Relaxed structures from a DFT study of Ca substituting for Al at the (01-12) twin boundary in corundum Al2O3

They can include metastable forms and reference structures, such as a clean host or a free molecule. Learned potentials proposed many of the starting structures, and made any amorphous part.

A periodic cell (Al159CaO240, charge -1), relaxed in r2SCAN:
400
Lattice="9.519 5.1299 0 0 10.2597 0 0 0 34.7817" pbc="T T T"
O 0.498 3.767 0.63
O 5.258 3.768 0.632
O 4.261 6.331 0.631
O 9.019 6.331 0.631
O 0.498 8.896 0.631
O 5.258 8.897 0.631
O 4.26 11.462 0.631
O 9.018 11.464 0.63
Al 3.551 3.124 0.992
Al 1.207 5.69 0.991
Al 5.967 5.689 0.992
Al 3.551 8.254 0.991
Al 8.31 8.254 0.993
Al 1.208 10.82 0.992
Al 5.968 10.82 0.993
Al 8.309 13.384 0.992
O 2.13 2.02 1.727
O 2.629 4.585 1.726
O 7.388 4.586 1.729
O 2.131 7.15 1.724
O 6.888 7.151 1.728
O 2.629 9.715 1.726
O 7.389 9.716 1.728
O 6.889 12.281 1.728
Al 1.184 3.441 2.436
Al 5.943 3.441 2.439
Al 3.573 6.004 2.437
Al 8.333 6.005 2.44
Al 1.184 8.569 2.434
Al 5.943 8.571 2.438
Al 3.575 11.134 2.438
Al 8.334 11.137 2.439
O 4.296 2.66 2.761
O 0.464 5.228 2.756
O 5.22 5.223 2.764
O 4.297 7.788 2.761
O 9.056 7.788 2.76
O 0.461 10.352 2.762
O 5.222 10.354 2.761
O 9.056 12.92 2.762
O 1.919 3.523 4.119
O 2.837 6.087 4.122
O 7.596 6.09 4.125
O 1.919 8.643 4.115
O 6.677 8.654 4.122
O 2.842 11.213 4.121
O 7.598 11.228 4.125
O 6.68 13.785 4.125
Al 3.564 2.747 4.489
Al 1.189 5.311 4.488
Al 5.95 5.316 4.492
Al 3.568 7.876 4.488
Al 8.323 7.883 4.488
Al 1.195 10.441 4.488
Al 5.959 10.444 4.49
Al 8.325 13.009 4.491
O 9.241 9.343 5.144
O 0.267 1.632 5.176
O 4.49 4.2 5.182
O 0.266 6.767 5.18
O 5.024 6.765 5.177
O 4.496 9.326 5.178
O 5.036 11.897 5.168
O 9.247 14.459 5.184
Al 1.177 3.088 5.909
Al 3.554 5.636 5.912
Al 8.33 5.65 5.917
Al 1.192 8.199 5.899
Al 5.941 8.206 5.913
Al 3.581 10.769 5.918
Al 8.344 10.772 5.921
Al 5.952 13.334 5.905
O 2.849 2.31 6.232
O 1.904 4.878 6.246
O 6.678 4.868 6.249
O 7.587 7.435 6.249
O 1.924 9.973 6.226
O 6.698 9.996 6.25
O 2.84 7.435 6.25
O 7.602 12.571 6.262
O 0.377 3.219 7.525
O 5.23 3.169 7.604
O 9.062 5.743 7.616
O 4.302 5.75 7.592
O 0.458 8.3 7.607
O 5.213 8.301 7.609
O 4.401 10.861 7.566
O 9.057 10.883 7.622
Al 3.575 2.399 7.947
Al 1.193 10.049 7.937
Al 1.186 4.899 8.015
Al 5.922 4.953 7.951
Al 3.571 7.503 7.966
Al 8.304 7.542 7.97
Al 5.984 10.089 7.966
Al 8.326 12.661 7.981
O 2.285 11.357 8.479
O 2.724 3.892 8.602
O 6.785 6.392 8.627
O 2.114 6.401 8.682
O 2.655 8.914 8.692
O 7.385 8.993 8.686
O 6.877 11.549 8.7
O 7.393 14.107 8.685
Al 3.563 5.288 9.395
Al 8.266 5.301 9.412
Al 1.204 7.843 9.397
Al 5.941 7.847 9.396
Al 3.585 10.395 9.356
Al 8.334 10.441 9.41
Al 5.94 12.991 9.405
Ca 1.191 2.495 9.547
O 5.208 4.511 9.771
O 0.449 4.648 9.796
O 8.734 7.045 9.777
O 4.3 7.077 9.766
O 5.214 9.648 9.764
O 0.461 9.704 9.75
O 4.289 12.22 9.763
O 9.048 12.271 9.765
O 2.848 5.406 11.131
O 1.91 7.957 11.118
O 6.625 7.953 11.14
O 2.822 10.546 11.095
O 7.589 10.52 11.123
O 6.666 13.067 11.126
O 7.562 5.34 11.154
O 2.056 2.932 11.385
Al 3.611 2.053 11.502
Al 1.194 4.637 11.473
Al 5.924 4.603 11.482
Al 3.564 7.177 11.464
Al 8.27 7.181 11.496
Al 5.936 9.742 11.465
Al 1.182 9.75 11.458
Al 8.326 12.316 11.464
O 0.269 0.957 12.171
O 4.519 3.501 12.234
O 0.258 6.075 12.207
O 5.017 6.06 12.213
O 4.465 8.636 12.202
O 9.244 8.627 12.193
O 5.026 11.19 12.206
O 9.249 13.762 12.194
Al 1.22 2.406 12.935
Al 3.551 4.946 12.91
Al 8.316 4.94 12.889
Al 1.188 7.516 12.897
Al 5.925 7.515 12.902
Al 3.555 10.081 12.912
Al 8.325 10.077 12.892
Al 5.96 12.642 12.913
O 2.852 1.572 13.311
O 1.904 4.24 13.342
O 6.685 4.16 13.28
O 7.585 6.739 13.261
O 2.836 6.753 13.264
O 1.909 9.306 13.253
O 6.672 9.302 13.26
O 7.597 11.865 13.263
O 0.458 2.475 14.638
O 4.295 5.041 14.637
O 9.057 5.044 14.616
O 0.457 7.607 14.626
O 5.215 7.602 14.629
O 4.301 10.155 14.639
O 9.043 10.171 14.633
O 5.223 12.727 14.64
Al 8.33 6.82 14.95
Al 1.182 9.388 14.949
Al 1.174 4.276 14.984
Al 5.941 4.255 14.958
Al 3.566 6.82 14.955
Al 5.945 9.384 14.953
Al 3.579 11.944 14.975
Al 8.333 11.95 14.953
O 2.627 3.106 15.684
O 2.13 5.687 15.688
O 6.889 5.677 15.664
O 2.624 8.243 15.663
O 7.385 8.24 15.662
O 2.128 10.798 15.677
O 6.885 10.806 15.668
O 7.39 13.37 15.669
Al 1.208 2.004 16.403
Al 3.55 4.574 16.407
Al 8.308 4.574 16.402
Al 1.204 7.146 16.409
Al 5.965 7.138 16.404
Al 3.551 9.694 16.403
Al 8.302 9.705 16.404
Al 5.969 12.267 16.406
O 0.491 3.937 16.768
O 5.258 3.931 16.766
O 4.26 6.498 16.766
O 9.018 6.493 16.762
O 0.495 9.059 16.761
O 5.259 9.054 16.766
O 4.263 11.621 16.769
O 9.018 11.628 16.764
O 1.876 1.366 18.069
O 2.878 3.934 18.072
O 1.875 6.501 18.074
O 6.637 6.496 18.067
O 2.879 9.059 18.067
O 7.637 9.06 18.067
O 6.637 11.626 18.068
O 7.638 14.192 18.067
Al 3.587 2.009 18.404
Al 1.168 4.578 18.406
Al 5.928 4.575 18.404
Al 3.588 7.139 18.404
Al 8.347 7.139 18.401
Al 1.168 9.706 18.401
Al 5.926 9.703 18.404
Al 8.347 12.27 18.403
O 0.246 3.118 19.167
O 5.006 3.116 19.168
O 4.51 5.682 19.169
O 9.269 5.683 19.167
O 0.246 8.249 19.167
O 5.006 8.246 19.17
O 4.509 10.811 19.169
O 9.268 10.813 19.168
Al 1.192 1.692 19.854
Al 3.562 4.256 19.854
Al 1.193 6.823 19.855
Al 5.953 6.821 19.854
Al 3.563 9.385 19.855
Al 8.322 9.386 19.853
Al 5.953 11.95 19.854
Al 8.323 14.516 19.853
O 2.837 2.473 20.2
O 1.919 5.039 20.201
O 6.679 5.038 20.2
O 2.837 7.604 20.202
O 7.596 7.603 20.199
O 1.919 10.168 20.199
O 6.679 10.168 20.2
O 7.596 12.734 20.199
O 0.46 1.606 21.56
O 4.296 4.171 21.56
O 0.46 6.737 21.561
O 5.22 6.736 21.56
O 4.296 9.301 21.561
O 9.056 9.301 21.56
O 5.22 11.866 21.56
O 9.056 14.431 21.56
Al 3.569 2.378 21.903
Al 1.187 4.943 21.904
Al 5.947 4.943 21.903
Al 3.569 7.508 21.904
Al 8.328 7.508 21.903
Al 1.188 10.073 21.903
Al 5.947 10.073 21.903
Al 8.328 12.638 21.903
O 2.109 3.496 22.615
O 2.647 6.061 22.616
O 7.407 6.061 22.615
O 2.109 8.627 22.616
O 6.868 8.626 22.615
O 2.647 11.191 22.615
O 7.407 11.191 22.615
O 6.868 13.756 22.615
Al 1.187 2.048 23.322
Al 3.569 4.613 23.322
Al 8.329 4.613 23.322
Al 1.187 7.179 23.322
Al 5.947 7.178 23.322
Al 3.569 9.743 23.322
Al 8.329 9.743 23.322
Al 5.947 12.308 23.322
O 0.46 0.252 23.683
O 4.296 2.816 23.683
O 0.46 5.381 23.683
O 5.22 5.381 23.683
O 4.296 7.946 23.683
O 9.056 7.946 23.683
O 5.22 10.511 23.683
O 9.056 13.077 23.683
O 1.917 1.962 25.026
O 2.839 4.527 25.026
O 7.599 4.527 25.026
O 1.917 7.092 25.026
O 6.677 7.092 25.026
O 2.84 9.657 25.026
O 7.599 9.657 25.026
O 6.677 12.222 25.026
Al 3.568 2.73 25.382
Al 1.189 5.295 25.382
Al 5.948 5.295 25.382
Al 3.568 7.86 25.382
Al 8.328 7.86 25.382
Al 1.189 10.425 25.382
Al 5.948 10.425 25.382
Al 8.328 12.99 25.382
O 0.267 3.849 26.089
O 5.027 3.849 26.089
O 4.49 6.414 26.089
O 9.249 6.414 26.089
O 0.267 8.979 26.089
O 5.027 8.979 26.089
O 4.49 11.544 26.089
O 9.249 11.544 26.089
Al 1.189 2.402 26.797
Al 3.568 4.967 26.797
Al 8.328 4.967 26.797
Al 1.189 7.532 26.797
Al 5.948 7.532 26.797
Al 3.568 10.097 26.797
Al 8.328 10.097 26.797
Al 5.948 12.662 26.797
O 2.84 3.171 27.153
O 1.917 5.736 27.153
O 6.677 5.736 27.153
O 2.84 8.3 27.153
O 7.599 8.3 27.153
O 1.917 10.865 27.153
O 6.677 10.865 27.153
O 7.599 13.43 27.153
O 0.461 2.316 28.496
O 4.296 4.881 28.496
O 9.056 4.881 28.496
O 0.461 7.446 28.496
O 5.22 7.446 28.496
O 4.296 10.011 28.496
O 9.056 10.011 28.496
O 5.22 12.576 28.496
Al 3.57 3.084 28.857
Al 1.187 5.649 28.857
Al 5.947 5.649 28.857
Al 3.57 8.214 28.857
Al 8.329 8.214 28.857
Al 1.187 10.779 28.857
Al 5.947 10.779 28.857
Al 8.329 13.344 28.857
O 2.648 1.636 29.563
O 2.109 4.201 29.563
O 6.869 4.201 29.563
O 2.648 6.766 29.563
O 7.408 6.766 29.563
O 2.109 9.331 29.563
O 6.869 9.331 29.564
O 7.408 11.896 29.563
Al 1.188 2.755 30.275
Al 3.569 5.32 30.275
Al 8.329 5.32 30.275
Al 1.188 7.885 30.275
Al 5.948 7.885 30.275
Al 3.569 10.45 30.275
Al 8.329 10.45 30.275
Al 5.948 13.015 30.275
O 0.461 0.961 30.618
O 4.297 3.526 30.618
O 0.461 6.091 30.618
O 5.22 6.091 30.618
O 4.297 8.656 30.618
O 9.056 8.656 30.618
O 5.22 11.221 30.618
O 9.056 13.786 30.618
O 1.92 2.659 31.979
O 2.838 5.224 31.979
O 7.597 5.224 31.979
O 1.92 7.789 31.978
O 6.68 7.789 31.979
O 2.838 10.354 31.979
O 7.597 10.354 31.979
O 6.679 12.919 31.979
Al 1.194 0.876 32.325
Al 3.564 3.441 32.325
Al 1.194 6.006 32.325
Al 5.953 6.006 32.325
Al 3.564 8.571 32.325
Al 8.323 8.572 32.325
Al 5.953 11.136 32.325
Al 8.323 13.701 32.325
O 0.247 4.58 33.01
O 5.007 4.58 33.01
O 4.51 7.145 33.01
O 9.27 7.145 33.01
O 0.247 9.71 33.01
O 5.007 9.71 33.01
O 4.51 12.275 33.01
O 9.27 12.275 33.01
Al 1.169 3.123 33.775
Al 3.589 5.687 33.775
Al 8.348 5.688 33.775
Al 1.169 8.252 33.774
Al 5.929 8.252 33.775
Al 3.589 10.817 33.775
Al 8.348 10.818 33.775
Al 5.929 13.383 33.775
O 1.878 1.201 34.11
O 2.88 3.766 34.11
O 1.878 6.33 34.109
O 6.637 6.331 34.11
O 2.88 8.896 34.11
O 7.639 8.896 34.111
O 6.637 11.461 34.11
O 7.639 14.026 34.11

A periodic cell (Al159CaO240, charge -1), relaxed in r2SCAN:
400
Lattice="9.519 5.1299 0 0 10.2597 0 0 0 34.7817" pbc="T T T"
O 0.482 3.72 0.737
O 5.241 3.72 0.737
O 4.242 6.285 0.737
O 9.001 6.285 0.737
O 0.482 8.85 0.737
O 5.241 8.85 0.737
O 4.242 11.415 0.737
O 9.001 11.415 0.737
Al 3.533 3.077 1.087
Al 1.191 5.642 1.087
Al 5.95 5.642 1.088
Al 3.533 8.207 1.088
Al 8.292 8.207 1.088
Al 1.191 10.772 1.087
Al 5.95 10.772 1.088
Al 8.292 13.337 1.088
O 2.113 1.972 1.835
O 2.61 4.536 1.835
O 7.37 4.536 1.835
O 2.113 7.101 1.835
O 6.872 7.101 1.835
O 2.611 9.666 1.835
O 7.37 9.666 1.835
O 6.872 12.231 1.835
Al 1.167 3.393 2.534
Al 5.926 3.393 2.535
Al 3.556 5.958 2.534
Al 8.316 5.958 2.535
Al 1.167 8.523 2.535
Al 5.926 8.523 2.535
Al 3.556 11.088 2.534
Al 8.316 11.089 2.535
O 4.28 2.611 2.868
O 0.442 5.177 2.867
O 5.202 5.176 2.868
O 4.28 7.741 2.867
O 9.04 7.741 2.868
O 0.443 10.306 2.867
O 5.202 10.306 2.868
O 9.039 12.871 2.867
O 1.901 3.475 4.228
O 2.822 6.039 4.227
O 7.58 6.041 4.228
O 1.901 8.604 4.228
O 6.66 8.606 4.228
O 2.821 11.17 4.227
O 7.58 11.171 4.228
O 6.66 13.736 4.229
Al 3.55 2.702 4.585
Al 1.172 5.268 4.585
Al 5.932 5.266 4.586
Al 3.549 7.83 4.585
Al 8.309 7.832 4.586
Al 1.172 10.397 4.586
Al 5.932 10.397 4.586
Al 8.309 12.963 4.586
O 0.251 1.587 5.281
O 4.471 4.151 5.282
O 0.25 6.717 5.28
O 5.01 6.715 5.281
O 4.471 9.28 5.281
O 9.23 9.282 5.28
O 5.011 11.846 5.282
O 9.23 14.412 5.28
Al 1.173 3.03 6.002
Al 3.55 5.593 6.003
Al 8.308 5.594 6.003
Al 1.173 8.159 6.003
Al 5.931 8.159 6.004
Al 3.549 10.724 6.002
Al 8.31 10.726 6.003
Al 5.931 13.29 6.005
O 2.826 2.262 6.349
O 1.896 4.828 6.35
O 2.825 7.387 6.349
O 1.897 9.956 6.348
O 6.657 4.826 6.353
O 7.583 7.392 6.351
O 6.658 9.957 6.352
O 7.582 12.523 6.353
O 0.436 3.117 7.69
O 5.2 3.115 7.698
O 4.283 5.677 7.697
O 9.038 5.678 7.693
O 0.437 8.242 7.692
O 5.201 8.242 7.696
O 4.287 10.804 7.691
O 9.039 10.813 7.693
Al 3.55 2.345 8.064
Al 1.168 4.915 8.062
Al 5.93 4.907 8.067
Al 3.554 7.465 8.061
Al 8.306 7.474 8.063
Al 1.168 10.037 8.061
Al 5.939 10.037 8.065
Al 8.311 12.604 8.065
O 2.091 1.231 8.739
O 2.63 3.799 8.746
O 2.628 8.91 8.735
O 2.095 6.355 8.76
O 6.848 6.359 8.756
O 7.391 8.924 8.757
O 6.854 11.489 8.763
O 7.386 14.052 8.762
Al 3.559 10.342 9.449
Al 1.164 2.676 9.459
Al 3.55 5.231 9.487
Al 8.311 5.236 9.48
Al 1.177 7.799 9.481
Al 5.93 7.802 9.486
Al 8.308 10.368 9.485
Al 5.931 12.931 9.489
O 0.438 4.479 9.818
O 5.2 4.46 9.841
O 4.28 7.027 9.83
O 9.033 7.037 9.817
O 0.443 9.593 9.819
O 5.215 9.594 9.824
O 4.28 12.159 9.819
O 9.041 12.163 9.827
O 1.885 2.791 11.124
O 2.836 10.376 11.091
O 2.831 5.314 11.184
O 7.571 5.332 11.157
O 1.901 7.866 11.172
O 6.66 7.888 11.176
O 7.585 10.452 11.18
O 6.669 13.014 11.181
Al 3.515 1.957 11.508
Al 1.183 4.544 11.533
Al 3.551 7.107 11.548
Al 8.296 7.113 11.533
Al 1.187 9.68 11.534
Al 8.331 12.243 11.545
Al 5.941 4.556 11.557
Al 5.932 9.681 11.556
O 0.216 0.864 12.215
O 0.272 5.989 12.247
O 4.482 8.547 12.244
O 9.23 8.566 12.244
O 9.239 13.696 12.238
O 4.466 3.404 12.289
O 5.009 5.992 12.257
O 5.01 11.128 12.266
Al 1.122 2.314 12.941
Al 3.555 4.875 12.989
Al 8.334 4.894 12.966
Al 1.176 7.446 12.977
Al 5.932 7.439 12.982
Al 3.543 9.981 12.969
Al 8.322 10.016 12.982
O 2.665 11.68 13.043
Al 5.987 12.579 12.957
O 1.917 4.074 13.342
O 6.695 4.153 13.287
O 2.829 6.664 13.317
O 7.591 6.686 13.313
O 1.892 9.211 13.303
O 6.671 9.234 13.316
O 7.628 11.803 13.301
O 0.448 2.416 14.689
O 4.279 4.935 14.704
O 9.057 4.995 14.683
O 5.218 7.492 14.693
O 0.443 7.556 14.683
O 4.289 9.977 14.656
O 9.042 10.123 14.685
O 5.524 12.721 14.688
Ca 3.558 12.126 14.855
Al 5.989 4.204 15.031
Al 3.543 6.77 15.037
Al 8.326 6.766 15.032
Al 1.171 9.323 15.036
Al 5.927 9.313 15.027
Al 8.325 11.91 15.041
Al 1.145 4.224 15.086
O 6.894 5.633 15.741
O 2.103 5.681 15.729
O 2.611 8.193 15.741
O 7.373 8.189 15.734
O 6.886 10.745 15.745
O 2.045 10.701 15.807
O 7.466 13.351 15.793
O 2.442 3.224 15.94
Al 3.544 9.716 16.438
Al 1.207 1.931 16.51
Al 8.321 4.535 16.519
Al 3.521 4.568 16.548
Al 1.191 7.11 16.502
Al 5.953 7.086 16.488
Al 8.258 9.668 16.512
Al 5.972 12.215 16.496
O 5.245 3.882 16.848
O 4.242 6.432 16.846
O 5.245 8.986 16.836
O 9.008 11.581 16.847
O 0.394 3.938 16.887
O 9.008 6.442 16.852
O 0.477 8.978 16.866
O 4.308 11.541 16.934
O 1.872 1.325 18.182
O 2.867 3.919 18.218
O 6.624 6.447 18.152
O 1.865 6.458 18.162
O 2.878 9.014 18.158
O 7.597 9.008 18.17
O 6.646 11.577 18.168
O 7.628 14.154 18.179
Al 3.598 1.951 18.503
Al 1.135 4.533 18.493
Al 5.913 4.522 18.497
Al 3.572 7.115 18.488
Al 8.332 7.099 18.496
Al 1.172 9.655 18.489
Al 5.892 9.662 18.483
Al 8.346 12.231 18.488
O 0.226 3.074 19.271
O 5.001 3.072 19.274
O 4.5 5.648 19.265
O 9.26 5.64 19.261
O 0.238 8.205 19.272
O 4.993 8.203 19.264
O 4.507 10.762 19.306
O 9.252 10.772 19.268
Al 1.185 1.648 19.948
Al 5.936 6.774 19.944
Al 8.3 9.344 19.948
Al 8.313 14.474 19.949
Al 3.542 4.219 19.955
Al 1.182 6.775 19.953
Al 3.55 9.34 19.953
Al 5.951 11.903 19.954
O 2.825 2.43 20.312
O 1.9 5.006 20.315
O 6.668 4.999 20.303
O 2.823 7.562 20.303
O 7.578 7.557 20.3
O 1.908 10.123 20.303
O 6.671 10.127 20.311
O 7.586 12.694 20.306
O 0.447 1.563 21.662
O 4.282 4.132 21.665
O 0.445 6.696 21.668
O 5.206 6.693 21.663
O 4.282 9.254 21.668
O 9.039 9.257 21.663
O 5.211 11.826 21.67
O 9.042 14.391 21.665
Al 3.557 2.334 22
Al 1.171 4.9 22.003
Al 5.934 4.901 21.998
Al 3.555 7.464 22
Al 8.314 7.464 21.996
Al 1.175 10.03 21.998
Al 5.933 10.03 22
Al 8.314 12.596 22
O 2.095 3.457 22.724
O 2.633 6.022 22.726
O 7.393 6.022 22.721
O 2.095 8.586 22.723
O 6.854 8.585 22.722
O 2.634 11.15 22.723
O 7.394 11.152 22.726
O 6.856 13.718 22.723
Al 1.173 2.005 23.418
Al 3.555 4.571 23.419
Al 8.315 4.571 23.418
Al 1.173 7.136 23.419
Al 5.932 7.135 23.418
Al 3.556 9.699 23.419
Al 8.314 9.699 23.418
Al 5.933 12.266 23.419
O 4.284 2.776 23.789
O 0.443 5.339 23.789
O 5.205 5.34 23.789
O 4.284 7.903 23.79
O 9.043 7.904 23.788
O 0.445 10.47 23.789
O 5.204 10.469 23.79
O 9.043 13.036 23.79
O 1.902 1.919 25.132
O 2.826 4.485 25.132
O 7.585 4.485 25.132
O 1.901 7.05 25.133
O 6.661 7.049 25.132
O 2.826 9.614 25.132
O 7.585 9.614 25.132
O 6.661 12.18 25.133
Al 3.554 2.687 25.478
Al 1.174 5.252 25.478
Al 5.933 5.252 25.478
Al 3.554 7.816 25.479
Al 8.313 7.817 25.478
Al 1.174 10.382 25.478
Al 5.933 10.382 25.479
Al 8.313 12.947 25.478
O 0.252 3.808 26.197
O 5.012 3.808 26.198
O 4.475 6.373 26.198
O 9.234 6.373 26.197
O 0.252 8.938 26.198
O 5.012 8.938 26.198
O 4.475 11.503 26.198
O 9.234 11.503 26.197
Al 1.174 2.359 26.894
Al 3.553 4.924 26.894
Al 8.312 4.924 26.894
Al 1.174 7.489 26.894
Al 5.934 7.489 26.894
Al 3.553 10.054 26.894
Al 8.312 10.054 26.894
Al 5.933 12.619 26.894
O 2.823 3.128 27.26
O 1.903 5.693 27.26
O 6.663 5.693 27.26
O 2.823 8.258 27.26
O 7.583 8.258 27.26
O 1.904 10.823 27.26
O 6.663 10.823 27.26
O 7.583 13.388 27.26
O 0.446 2.273 28.602
O 4.28 4.838 28.603
O 0.446 7.403 28.603
O 5.206 7.403 28.603
O 4.28 9.968 28.603
O 9.039 9.968 28.603
O 5.206 12.533 28.603
O 9.039 15.098 28.603
Al 3.554 3.041 28.954
Al 1.172 5.606 28.954
Al 5.931 5.606 28.954
Al 3.554 8.171 28.954
Al 8.313 8.171 28.954
Al 1.172 10.736 28.954
Al 5.931 10.736 28.954
Al 8.313 13.3 28.954
O 2.632 1.596 29.672
O 2.093 4.16 29.672
O 6.853 4.16 29.672
O 2.632 6.725 29.672
O 7.392 6.725 29.672
O 2.093 9.29 29.672
O 6.853 9.29 29.672
O 7.392 11.855 29.672
Al 1.172 2.711 30.372
Al 3.554 5.276 30.372
Al 8.313 5.276 30.372
Al 1.172 7.841 30.372
Al 5.931 7.841 30.372
Al 3.554 10.406 30.372
Al 8.313 10.406 30.372
Al 5.931 12.971 30.372
O 0.443 0.919 30.725
O 4.282 3.484 30.725
O 0.443 6.049 30.725
O 5.203 6.048 30.725
O 4.282 8.614 30.725
O 9.041 8.614 30.725
O 5.203 11.178 30.725
O 9.041 13.743 30.725
O 1.902 2.616 32.086
O 2.822 5.181 32.086
O 7.582 5.181 32.086
O 1.902 7.746 32.086
O 6.662 7.746 32.086
O 2.823 10.311 32.086
O 7.582 10.311 32.086
O 6.662 12.876 32.086
Al 1.177 0.833 32.422
Al 3.547 3.398 32.422
Al 1.177 5.963 32.422
Al 5.936 5.963 32.423
Al 3.547 8.528 32.422
Al 8.307 8.528 32.423
Al 5.936 11.092 32.423
Al 8.307 13.658 32.423
O 0.231 4.539 33.118
O 4.991 4.539 33.118
O 4.493 7.104 33.118
O 9.253 7.104 33.118
O 0.231 9.669 33.118
O 4.991 9.669 33.118
O 4.493 12.234 33.118
O 9.253 12.234 33.118
Al 1.153 3.079 33.87
Al 3.571 5.644 33.87
Al 8.331 5.644 33.871
Al 1.153 8.209 33.87
Al 5.913 8.209 33.871
Al 3.571 10.774 33.87
Al 8.33 10.774 33.87
Al 5.913 13.339 33.871
O 1.862 1.157 34.217
O 2.862 3.722 34.217
O 1.862 6.287 34.216
O 6.621 6.287 34.217
O 2.862 8.852 34.217
O 7.622 8.852 34.217
O 6.621 11.417 34.217
O 7.622 13.982 34.217
